Relaxed structures from a DFT study of these cases, among others:
- the reaction HfH* + F* + H2(g) → HfH2* + HF(g) at a top Hf atom (originally bonded to 6 F) on HfF4(100)
- the reaction HfH2* + 2 F* → Hf vacancy + HfH2F2(g) at a top Hf atom (originally bonded to 6 F) on HfF4(100)
- the reaction Hf* + 4 F* → Hf vacancy + HfF4(g) at a top Hf atom (originally bonded to 6 F) on HfF4(100)
- the reaction Hf* + 4 F* + 2 H2(g) → Hf vacancy + HfH2F2(g) + 2 HF(g) at a top Hf atom (originally bonded to 6 F) on HfF4(100)
- the etch reaction HfF4(s) + 2 H2(g) → HfH2F2(g) + 2 HF(g) of bulk HfF4 (C2/c)
- the reaction HfH* + F* + SiH4(g) → HfH2* + SiH3F(g) at a top Hf atom (originally bonded to 6 F) on HfF4(100)
- the reaction Hf* + 4 F* + 2 SiH4(g) → Hf vacancy + HfH2F2(g) + 2 SiH3F(g) at a top Hf atom (originally bonded to 6 F) on HfF4(100)
- a top Hf atom (originally bonded to 6 F) carrying 1 H (the surface has 1 F fewer) on HfF4(100)

They can include metastable forms and reference structures, such as a clean host or a free molecule. Learned potentials proposed many of the starting structures, and made any amorphous part.

A slab (F126H2Hf32), relaxed in r2SCAN+rVV10 with the first 54 atoms held:
160
Lattice="12.5099 0 0 -3.1301 12.1119 0 0 0 32.5" pbc="T T F"
F 6.862 3.337 6
F -0.847 4.198 6.009
F -0.958 9.393 6
F 3.844 10.254 6.009
F 12.185 1.041 6.611
F 3.534 3.062 6.595
F 4.365 7.097 6.611
F 8.224 9.118 6.595
F 9.27 5.714 6.898
F 1.45 11.769 6.898
F 7.005 0.626 7.086
F -0.815 6.682 7.086
F 9.272 3.13 7.294
F 1.452 9.186 7.294
Hf 7.364 2.529 7.61
Hf 10.753 4.718 7.566
Hf -0.456 8.585 7.61
Hf 2.933 10.774 7.566
F 1.586 2.205 8.095
F 6.276 8.261 8.095
F 4.196 5.037 8.199
F 8.885 11.093 8.199
F 5.468 2.561 8.308
F 10.158 8.617 8.308
F 11.482 2.902 8.389
F 3.661 8.958 8.389
Hf -0.117 1.059 8.47
Hf 3.429 3.119 8.461
Hf 4.573 7.115 8.47
Hf 8.118 9.175 8.461
F 7.421 4.031 8.985
F -0.319 5.206 9.028
F -0.399 10.087 8.985
F 4.371 11.262 9.028
F 1.973 4.347 9.243
F 6.662 10.404 9.243
F 10.512 0.708 9.254
F 3.602 1.217 9.28
F 8.157 1.512 9.276
F 6.129 6.044 9.302
F 2.691 6.764 9.254
F 8.292 7.274 9.28
F 0.337 7.568 9.277
F -1.691 12.1 9.302
F 9.638 5.04 9.384
F 1.818 11.096 9.384
F 0.243 1.979 10.409
F 4.248 3.604 10.396
Hf 7.881 5.522 10.368
Hf 1.084 5.927 10.354
F 4.932 8.034 10.41
F 8.938 9.661 10.396
Hf 0.06 11.578 10.368
Hf 5.774 11.983 10.354
F 7.155 0.305 11.411
F 6.288 4.602 11.427
F 2.781 5.399 11.409
F -0.668 6.362 11.404
F -1.536 10.655 11.41
F 7.467 11.454 11.415
F 4.666 0.399 11.5
F 2.287 0.919 11.52
F 9.436 1.507 11.523
F 8.663 3.912 11.458
F 0.61 4.204 11.453
F 9.352 6.451 11.497
F 6.978 6.978 11.528
F 1.621 7.57 11.517
F 0.842 9.978 11.47
F 5.302 10.256 11.456
F 0 0.391 12.341
Hf 0.913 2.271 12.33
Hf 4.385 4.428 12.312
F 4.69 6.447 12.342
Hf 5.604 8.326 12.337
Hf 9.074 10.485 12.31
F 2.784 3.08 12.358
F 7.472 9.138 12.376
F 11.422 2.573 12.708
F 3.605 8.63 12.714
F 9.857 8.633 12.732
F 5.169 2.579 12.75
Hf 5.962 0.711 13.11
F 7.554 2.062 13.101
Hf 9.429 2.872 13.129
F 10.335 4.757 13.069
Hf 10.65 6.772 13.103
F -0.269 8.132 13.072
Hf 1.611 8.927 13.131
F 2.511 10.812 13.079
F 0.891 3.611 13.93
F 3.157 4.913 13.946
F -0.211 5.784 13.922
F 5.586 9.663 13.943
F -2.115 10.821 13.917
F 4.479 11.824 13.929
F 4.009 0.521 13.979
F 9.736 0.987 14.035
F 1.6 1.223 14.029
F 8.079 4.192 14
F 5.664 4.783 13.965
F 8.727 6.6 13.992
F 1.902 7.051 14.021
F 0.272 10.229 14.042
F 7.867 10.976 13.973
F 6.264 7.264 14.061
F 6.079 1.413 15.038
F 10.179 3.212 15.044
F -1.698 7.502 15.03
Hf 1.423 5.266 15.059
Hf 7.161 5.689 15.101
F 2.383 9.262 15.058
Hf 6.117 11.322 15.076
Hf -0.668 11.751 15.085
F 2.319 3.7 16.047
F 7.027 9.738 16.041
F 8.31 0.763 16.149
F -0.175 4.424 16.141
F 6.754 3.891 16.16
F 8.9 5.213 16.211
F 0.533 6.803 16.191
F -1.071 9.994 16.196
F 4.527 10.458 16.183
F 1.09 11.301 16.2
F -2.443 12.077 16.151
H 5.589 5.914 16.274
F 2.88 6.117 16.311
F 2.806 1.188 16.4
F 7.536 7.253 16.373
F 10.581 0.015 16.468
Hf 6.888 2.01 16.977
Hf 10.463 4.121 16.981
Hf -0.924 8.069 16.966
F 9.58 8.497 17.028
Hf 2.627 10.199 16.99
F 11.51 2.287 17.125
F 4.874 2.399 17.057
F 0.964 8.969 17.232
F 8.806 2.891 17.254
F 10.888 6.136 17.331
F 3.61 8.341 17.255
F 6.211 0.08 17.357
Hf 4.287 6.515 17.705
Hf 12.028 0.464 17.832
Hf 2.93 2.701 17.862
Hf 7.66 8.773 17.854
F 4.094 4.523 18.004
F 8.869 10.579 18.138
F 5.963 7.463 18.228
F 1.266 1.299 18.347
F 1.601 3.898 18.527
F 6.39 10.017 18.553
F 6.847 2.233 18.835
F 10.562 4.04 18.847
F -0.977 8.262 18.826
F 2.634 10.151 18.86
F 3.646 1.983 19.441
H 3.718 6.569 19.428
F 8.355 7.949 19.393
F 11.138 0.74 19.452

A slab (F126H2Hf32), relaxed in r2SCAN+rVV10 with the first 54 atoms held:
160
Lattice="12.5099 0 0 -3.1301 12.1119 0 0 0 32.5" pbc="T T F"
F 6.862 3.337 6
F -0.847 4.198 6.009
F -0.958 9.393 6
F 3.844 10.254 6.009
F 12.185 1.041 6.611
F 3.534 3.062 6.595
F 4.365 7.097 6.611
F 8.224 9.118 6.595
F 9.27 5.714 6.898
F 1.45 11.769 6.898
F 7.005 0.626 7.086
F -0.815 6.682 7.086
F 9.272 3.13 7.294
F 1.452 9.186 7.294
Hf 7.364 2.529 7.61
Hf 10.753 4.718 7.566
Hf -0.456 8.585 7.61
Hf 2.933 10.774 7.566
F 1.586 2.205 8.095
F 6.276 8.261 8.095
F 4.196 5.037 8.199
F 8.885 11.093 8.199
F 5.468 2.561 8.308
F 10.158 8.617 8.308
F 11.482 2.902 8.389
F 3.661 8.958 8.389
Hf -0.117 1.059 8.47
Hf 3.429 3.119 8.461
Hf 4.573 7.115 8.47
Hf 8.118 9.175 8.461
F 7.421 4.031 8.985
F -0.319 5.206 9.028
F -0.399 10.087 8.985
F 4.371 11.262 9.028
F 1.973 4.347 9.243
F 6.662 10.404 9.243
F 10.512 0.708 9.254
F 3.602 1.217 9.28
F 8.157 1.512 9.276
F 6.129 6.044 9.302
F 2.691 6.764 9.254
F 8.292 7.274 9.28
F 0.337 7.568 9.277
F -1.691 12.1 9.302
F 9.638 5.04 9.384
F 1.818 11.096 9.384
F 0.243 1.979 10.409
F 4.248 3.604 10.396
Hf 7.881 5.522 10.368
Hf 1.084 5.927 10.354
F 4.932 8.034 10.41
F 8.938 9.661 10.396
Hf 0.06 11.578 10.368
Hf 5.774 11.983 10.354
F 7.154 0.302 11.408
F 6.289 4.602 11.428
F 2.78 5.4 11.408
F -0.664 6.363 11.411
F -1.537 10.654 11.411
F 7.466 11.453 11.417
F 4.663 0.401 11.501
F 2.286 0.916 11.523
F 9.44 1.51 11.517
F 8.664 3.914 11.46
F 0.61 4.204 11.452
F 9.358 6.45 11.494
F 6.98 6.978 11.526
F 1.617 7.57 11.518
F 0.84 9.975 11.466
F 5.301 10.256 11.454
F -0.001 0.39 12.345
Hf 0.914 2.272 12.333
Hf 4.383 4.428 12.31
F 4.691 6.446 12.338
Hf 5.603 8.326 12.336
Hf 9.074 10.484 12.312
F 2.785 3.078 12.355
F 7.472 9.137 12.375
F 5.17 2.581 12.746
F 11.424 2.574 12.708
F 3.603 8.63 12.712
F 9.855 8.63 12.738
Hf 5.959 0.714 13.109
F 7.555 2.059 13.085
Hf 9.431 2.868 13.125
F 10.334 4.755 13.074
Hf 10.652 6.77 13.108
F -0.271 8.132 13.088
Hf 1.61 8.929 13.13
F 2.51 10.813 13.071
F 0.899 3.616 13.93
F 3.161 4.91 13.944
F -0.212 5.786 13.935
F 5.583 9.665 13.938
F -2.119 10.821 13.921
F 4.471 11.828 13.93
F 4.014 0.527 13.99
F 9.735 0.981 14.024
F 1.597 1.22 14.036
F 8.074 4.173 14.007
F 5.663 4.782 13.966
F 8.715 6.582 13.97
F 1.904 7.052 14.019
F 0.271 10.242 14.029
F 7.866 10.968 13.978
F 6.262 7.264 14.054
F 6.085 1.438 15.031
F 10.184 3.2 15.039
F -1.721 7.49 15.043
Hf 1.435 5.273 15.068
Hf 7.164 5.685 15.088
F 2.374 9.268 15.054
Hf 6.111 11.325 15.072
Hf -0.669 11.748 15.091
F 8.308 0.772 16.143
F 2.323 3.7 16.053
F -0.166 4.424 16.146
F 6.999 9.739 16.052
F 6.741 3.921 16.184
F 8.913 5.206 16.189
F 0.539 6.803 16.198
F -1.067 9.973 16.183
F 4.521 10.47 16.174
F 1.082 11.296 16.206
F -2.439 12.048 16.174
H 5.578 5.971 16.267
F 2.908 6.117 16.298
F 7.578 7.254 16.324
F 2.799 1.186 16.408
F 10.577 0.013 16.462
Hf 6.884 2.018 16.974
Hf 10.468 4.115 16.975
Hf -0.926 8.061 16.977
Hf 2.629 10.195 16.991
F 11.512 2.277 17.105
F 4.869 2.407 17.052
F 9.586 8.505 17.093
F 8.799 2.897 17.248
F 3.629 8.343 17.222
F 0.968 8.966 17.24
F 6.205 0.084 17.346
F 10.89 6.128 17.335
Hf 4.336 6.531 17.715
Hf 12.015 0.46 17.837
Hf 7.607 8.727 17.833
Hf 2.932 2.707 17.865
F 4.102 4.534 18.015
H 5.973 7.485 17.962
F 8.781 10.581 18.18
F 1.251 1.31 18.352
F 1.616 3.914 18.541
F 6.302 9.885 18.603
F 6.845 2.224 18.832
F 10.573 4.023 18.839
F -0.946 8.239 18.841
F 2.655 10.141 18.86
F 8.177 7.711 19.309
F 11.09 0.788 19.429
F 3.655 1.979 19.436
F 4.041 6.737 19.547

A slab (F126H2Hf32), relaxed in r2SCAN+rVV10 with the first 54 atoms held:
160
Lattice="12.5099 0 0 -3.1301 12.1119 0 0 0 32.5" pbc="T T F"
F 6.862 3.337 6
F -0.847 4.198 6.009
F -0.958 9.393 6
F 3.844 10.254 6.009
F 12.185 1.041 6.611
F 3.534 3.062 6.595
F 4.365 7.097 6.611
F 8.224 9.118 6.595
F 9.27 5.714 6.898
F 1.45 11.769 6.898
F 7.005 0.626 7.086
F -0.815 6.682 7.086
F 9.272 3.13 7.294
F 1.452 9.186 7.294
Hf 7.364 2.529 7.61
Hf 10.753 4.718 7.566
Hf -0.456 8.585 7.61
Hf 2.933 10.774 7.566
F 1.586 2.205 8.095
F 6.276 8.261 8.095
F 4.196 5.037 8.199
F 8.885 11.093 8.199
F 5.468 2.561 8.308
F 10.158 8.617 8.308
F 11.482 2.902 8.389
F 3.661 8.958 8.389
Hf -0.117 1.059 8.47
Hf 3.429 3.119 8.461
Hf 4.573 7.115 8.47
Hf 8.118 9.175 8.461
F 7.421 4.031 8.985
F -0.319 5.206 9.028
F -0.399 10.087 8.985
F 4.371 11.262 9.028
F 1.973 4.347 9.243
F 6.662 10.404 9.243
F 10.512 0.708 9.254
F 3.602 1.217 9.28
F 8.157 1.512 9.276
F 6.129 6.044 9.302
F 2.691 6.764 9.254
F 8.292 7.274 9.28
F 0.337 7.568 9.277
F -1.691 12.1 9.302
F 9.638 5.04 9.384
F 1.818 11.096 9.384
F 0.243 1.979 10.409
F 4.248 3.604 10.396
Hf 7.881 5.522 10.368
Hf 1.084 5.927 10.354
F 4.932 8.034 10.41
F 8.938 9.661 10.396
Hf 0.06 11.578 10.368
Hf 5.774 11.983 10.354
F 7.151 0.351 11.411
F 8.648 3.863 11.393
F 2.802 5.404 11.402
F -0.671 6.314 11.401
F 6.963 7.025 11.425
F -1.526 10.641 11.409
F 7.483 11.474 11.401
F 4.678 0.394 11.494
F 2.289 0.918 11.52
F 0.633 4.196 11.462
F 6.279 4.628 11.458
F 1.65 7.566 11.502
F 0.863 10 11.491
F 5.292 10.276 11.464
F 9.404 1.496 11.555
F 9.298 6.442 11.573
F 0.019 0.383 12.347
Hf 0.907 2.266 12.341
Hf 4.373 4.425 12.327
Hf 5.617 8.324 12.323
F 7.463 9.177 12.328
Hf 9.085 10.485 12.301
F 2.782 3.073 12.373
F 4.695 6.455 12.411
F 11.412 2.546 12.73
F 3.606 8.636 12.706
F 5.167 2.566 12.777
F 9.817 8.628 12.753
F -0.273 8.131 12.916
F 10.386 4.739 12.966
Hf 5.964 0.693 13.112
Hf 9.407 2.913 13.109
Hf 10.658 6.785 13.126
Hf 1.61 8.905 13.131
F 2.498 10.804 13.141
F 7.539 2.092 13.24
F 8.065 4.401 13.786
F 4.555 11.798 13.83
F 3.956 0.464 13.915
F 0.854 3.621 13.94
F 3.102 4.906 13.948
F 6.561 7.217 13.863
F -2.087 10.819 13.927
F 5.589 4.759 14.019
F -0.299 5.792 14.043
F 1.813 7.024 14.025
F 5.619 9.595 13.973
F 7.883 10.983 13.956
F 9.77 1.031 14.062
F 1.604 1.236 14.05
F 0.263 10.117 14.134
F 8.967 6.568 14.276
F 10.047 3.316 15.045
F -1.507 7.767 14.969
Hf 6.142 11.334 15.039
F 6.002 1.171 15.089
Hf 1.383 5.242 15.101
Hf 7.111 5.663 15.131
F 2.439 9.183 15.054
Hf -0.641 11.737 15.1
H 5.19 6.568 15.526
F 6.896 3.561 15.766
F 0.698 0.03 16.135
F 8.306 0.738 16.119
F 2.297 3.662 16.076
F 7.058 9.791 16.054
F 4.55 10.463 16.138
F -0.211 4.377 16.188
F 1.176 11.257 16.159
F 2.899 6.055 16.281
F 0.55 6.749 16.292
F -1.059 10.091 16.349
F 2.895 1.148 16.435
F 8.699 5.159 16.397
F 7.411 7.329 16.354
F 10.586 0.048 16.458
H 6.184 5.358 16.883
Hf 6.876 1.944 16.966
F 4.885 2.562 17.02
Hf 10.384 4.136 17.004
Hf -0.909 8.094 16.951
F 9.571 8.492 16.991
Hf 2.692 10.122 16.963
F 10.796 6.167 17.149
F 11.43 2.306 17.184
F 3.762 8.255 17.182
F 0.996 8.946 17.223
F 8.793 2.824 17.335
Hf 4.64 6.405 17.267
F 6.228 0.022 17.428
Hf 12.036 0.485 17.808
Hf 2.952 2.704 17.872
Hf 7.671 8.792 17.852
F 4.085 4.689 18.123
F 8.876 10.594 18.104
F 1.279 1.359 18.305
F 5.951 7.443 18.351
F 1.673 3.913 18.597
F 6.392 10.018 18.562
F 6.774 2.268 18.813
F -0.988 8.182 18.823
F 2.755 9.996 18.834
F 10.535 4.169 18.867
F 3.715 1.963 19.419
F 8.392 7.979 19.386
F 11.247 0.712 19.49

A slab (F126H2Hf32), relaxed in r2SCAN+rVV10 with the first 54 atoms held:
160
Lattice="12.5099 0 0 -3.1301 12.1119 0 0 0 32.5" pbc="T T F"
F 6.862 3.337 6
F -0.847 4.198 6.009
F -0.958 9.393 6
F 3.844 10.254 6.009
F 12.185 1.041 6.611
F 3.534 3.062 6.595
F 4.365 7.097 6.611
F 8.224 9.118 6.595
F 9.27 5.714 6.898
F 1.45 11.769 6.898
F 7.005 0.626 7.086
F -0.815 6.682 7.086
F 9.272 3.13 7.294
F 1.452 9.186 7.294
Hf 7.364 2.529 7.61
Hf 10.753 4.718 7.566
Hf -0.456 8.585 7.61
Hf 2.933 10.774 7.566
F 1.586 2.205 8.095
F 6.276 8.261 8.095
F 4.196 5.037 8.199
F 8.885 11.093 8.199
F 5.468 2.561 8.308
F 10.158 8.617 8.308
F 11.482 2.902 8.389
F 3.661 8.958 8.389
Hf -0.117 1.059 8.47
Hf 3.429 3.119 8.461
Hf 4.573 7.115 8.47
Hf 8.118 9.175 8.461
F 7.421 4.031 8.985
F -0.319 5.206 9.028
F -0.399 10.087 8.985
F 4.371 11.262 9.028
F 1.973 4.347 9.243
F 6.662 10.404 9.243
F 10.512 0.708 9.254
F 3.602 1.217 9.28
F 8.157 1.512 9.276
F 6.129 6.044 9.302
F 2.691 6.764 9.254
F 8.292 7.274 9.28
F 0.337 7.568 9.277
F -1.691 12.1 9.302
F 9.638 5.04 9.384
F 1.818 11.096 9.384
F 0.243 1.979 10.409
F 4.248 3.604 10.396
Hf 7.881 5.522 10.368
Hf 1.084 5.927 10.354
F 4.932 8.034 10.41
F 8.938 9.661 10.396
Hf 0.06 11.578 10.368
Hf 5.774 11.983 10.354
F 7.161 0.318 11.422
F 8.673 3.9 11.44
F 6.29 4.598 11.419
F 2.778 5.397 11.412
F -0.669 6.367 11.397
F -1.537 10.659 11.409
F 7.464 11.454 11.417
F 4.669 0.398 11.497
F 2.291 0.925 11.52
F 9.438 1.508 11.519
F 0.609 4.204 11.453
F 9.354 6.442 11.499
F 6.978 6.976 11.528
F 1.616 7.565 11.528
F 0.838 9.979 11.478
F 5.296 10.259 11.453
F 0.002 0.389 12.339
Hf 0.918 2.274 12.334
Hf 4.385 4.43 12.312
F 4.687 6.45 12.336
Hf 5.6 8.328 12.334
Hf 9.071 10.485 12.311
F 2.789 3.083 12.372
F 7.468 9.138 12.37
F 5.174 2.578 12.746
F 11.429 2.567 12.716
F 3.6 8.634 12.709
F 9.858 8.63 12.719
Hf 5.952 0.712 13.117
F 7.556 2.062 13.144
Hf 9.436 2.864 13.116
F 10.354 4.753 13.067
Hf 10.661 6.772 13.097
F -0.27 8.134 13.078
Hf 1.61 8.929 13.144
F 2.501 10.813 13.084
F 0.905 3.62 13.931
F 8.095 4.239 13.911
F 5.682 4.782 13.933
F -0.199 5.793 13.913
F 5.573 9.661 13.939
F -2.117 10.817 13.916
F 4.465 11.819 13.933
F 3.986 0.512 13.967
F 9.737 0.968 14.02
F 1.588 1.225 14.036
F 3.171 4.931 13.964
F 8.721 6.612 13.969
F 1.914 7.062 14.04
F 7.862 10.961 13.978
F 6.27 7.265 14.05
F 0.268 10.217 14.069
F 10.145 3.191 15.039
Hf 7.201 5.681 15.05
F -1.735 7.505 15.026
F 6.037 1.384 15.052
Hf 1.428 5.279 15.076
F 2.393 9.27 15.07
Hf 6.101 11.32 15.075
Hf -0.683 11.751 15.094
F 6.992 9.722 16.035
F 8.295 0.773 16.14
F 2.332 3.71 16.057
F 6.824 3.837 16.051
F -0.18 4.421 16.13
F -2.459 12.079 16.149
F 8.919 5.196 16.166
F 0.474 6.818 16.161
F -1.105 9.995 16.209
F 4.504 10.465 16.198
F 1.068 11.307 16.209
F 5.515 5.873 16.296
F 2.806 1.197 16.407
F 2.776 6.135 16.416
F 7.556 7.227 16.35
F 10.562 0.001 16.466
Hf 6.872 2.017 16.976
Hf 10.468 4.099 16.982
Hf -0.96 8.066 16.973
Hf 2.6 10.21 17.006
F 11.518 2.267 17.099
F 4.867 2.505 17.058
F 9.551 8.483 17.093
F 0.94 8.969 17.217
F 8.805 2.889 17.28
F 10.866 6.12 17.333
F 6.184 0.099 17.366
F 3.569 8.355 17.353
Hf 12.007 0.445 17.84
Hf 4.284 6.543 17.769
Hf 7.57 8.734 17.839
Hf 2.9 2.703 17.874
H 5.924 7.535 18.029
F 3.958 4.573 18.146
F 8.791 10.571 18.163
F 1.261 1.237 18.366
F 1.492 3.819 18.519
F 6.29 9.954 18.557
F 6.826 2.267 18.83
F 10.602 4.015 18.844
F -0.956 8.223 18.84
F 2.546 10.196 18.877
F 11.062 0.757 19.423
F 3.654 1.974 19.43
F 8.157 7.824 19.374
H 4.216 6.692 19.573

A slab (F126H2Hf32), relaxed in r2SCAN+rVV10 with the first 54 atoms held:
160
Lattice="12.5099 0 0 -3.1301 12.1119 0 0 0 32.5" pbc="T T F"
F 6.862 3.337 6
F -0.847 4.198 6.009
F -0.958 9.393 6
F 3.844 10.254 6.009
F 12.185 1.041 6.611
F 3.534 3.062 6.595
F 4.365 7.097 6.611
F 8.224 9.118 6.595
F 9.27 5.714 6.898
F 1.45 11.769 6.898
F 7.005 0.626 7.086
F -0.815 6.682 7.086
F 9.272 3.13 7.294
F 1.452 9.186 7.294
Hf 7.364 2.529 7.61
Hf 10.753 4.718 7.566
Hf -0.456 8.585 7.61
Hf 2.933 10.774 7.566
F 1.586 2.205 8.095
F 6.276 8.261 8.095
F 4.196 5.037 8.199
F 8.885 11.093 8.199
F 5.468 2.561 8.308
F 10.158 8.617 8.308
F 11.482 2.902 8.389
F 3.661 8.958 8.389
Hf -0.117 1.059 8.47
Hf 3.429 3.119 8.461
Hf 4.573 7.115 8.47
Hf 8.118 9.175 8.461
F 7.421 4.031 8.985
F -0.319 5.206 9.028
F -0.399 10.087 8.985
F 4.371 11.262 9.028
F 1.973 4.347 9.243
F 6.662 10.404 9.243
F 10.512 0.708 9.254
F 3.602 1.217 9.28
F 8.157 1.512 9.276
F 6.129 6.044 9.302
F 2.691 6.764 9.254
F 8.292 7.274 9.28
F 0.337 7.568 9.277
F -1.691 12.1 9.302
F 9.638 5.04 9.384
F 1.818 11.096 9.384
F 0.243 1.979 10.409
F 4.248 3.604 10.396
Hf 7.881 5.522 10.368
Hf 1.084 5.927 10.354
F 4.932 8.034 10.41
F 8.938 9.661 10.396
Hf 0.06 11.578 10.368
Hf 5.774 11.983 10.354
F 7.163 0.302 11.43
F 8.657 3.903 11.442
F 6.283 4.602 11.415
F 2.779 5.408 11.425
F -0.657 6.359 11.433
F 0.845 9.966 11.448
F -1.534 10.655 11.411
F 7.47 11.462 11.424
F 4.663 0.383 11.519
F 2.285 0.921 11.51
F 9.441 1.514 11.507
F 0.613 4.204 11.455
F 9.347 6.449 11.514
F 6.973 6.977 11.514
F 1.622 7.58 11.493
F 5.303 10.258 11.453
Hf 0.917 2.272 12.336
F 2.783 3.083 12.343
Hf 4.384 4.424 12.311
Hf 5.608 8.326 12.336
F 7.475 9.139 12.349
Hf 9.079 10.484 12.309
F 0.004 0.393 12.368
F 4.692 6.446 12.37
F 5.171 2.568 12.733
F 11.427 2.573 12.712
F 3.608 8.628 12.714
F 9.858 8.629 12.729
F 10.334 4.753 13.045
Hf 5.963 0.71 13.131
F 7.56 2.055 13.11
Hf 9.429 2.872 13.108
Hf 10.64 6.773 13.131
F -0.264 8.111 13.103
Hf 1.607 8.922 13.106
F 2.524 10.804 13.079
F 0.898 3.624 13.94
F 5.684 4.753 13.927
F 5.599 9.675 13.936
F -2.12 10.818 13.919
F 4.051 0.532 14.019
F 9.744 0.96 14
F 1.672 1.236 14.01
F 8.065 4.208 13.956
F 3.179 4.846 13.997
F -0.27 5.783 14.006
F 8.736 6.582 14.03
F 1.904 6.992 13.956
F 6.344 7.279 14.023
F 0.252 10.256 13.961
F 7.88 10.917 13.994
F 4.457 11.839 13.994
F 10.138 3.202 15.018
F 2.317 9.202 15.027
F 6.092 1.482 15.064
Hf 1.434 5.285 15.069
Hf 7.143 5.661 15.091
F -1.747 7.579 15.057
Hf 6.145 11.329 15.078
Hf -0.655 11.731 15.086
F 0.714 0.078 16.07
F 5.394 6.093 16.113
F 6.931 9.698 16.124
F 8.377 0.768 16.19
F 2.208 3.672 16.155
F 6.74 3.889 16.164
F -0.154 4.452 16.199
F 8.891 5.158 16.173
F 0.53 6.864 16.162
F -1.081 9.975 16.176
F 4.546 10.456 16.182
F 1.096 11.208 16.15
F 2.833 6.075 16.345
F 7.545 12.06 16.404
F 2.925 1.125 16.465
F 7.59 7.172 16.464
Hf 6.93 1.991 16.99
F 11.39 2.251 17.035
Hf 10.468 4.087 16.97
Hf -0.907 8.078 16.985
H 3.538 8.351 17.003
Hf 2.667 10.101 16.967
F 4.895 2.532 17.154
F 9.56 8.616 17.174
F 6.189 0.075 17.288
F 8.779 2.911 17.319
F 10.844 6.16 17.259
F 0.963 8.97 17.341
Hf 2.996 2.659 17.817
Hf 4.214 6.618 17.839
Hf 7.645 8.686 17.823
Hf 12.112 0.443 17.873
F 1.087 2.042 18.123
F 5.685 8.203 18.057
F 3.431 4.574 18.265
F 8.043 10.583 18.342
H 5.654 5.79 18.625
F -2.049 11.578 18.575
F 10.662 4.086 18.831
F 2.954 10.047 18.815
F 6.845 2.095 18.856
F -0.983 8.141 18.852
F 3.196 7.074 19.34
F 11.177 0.964 19.415
F 3.447 1.945 19.485
F 8.051 7.875 19.458
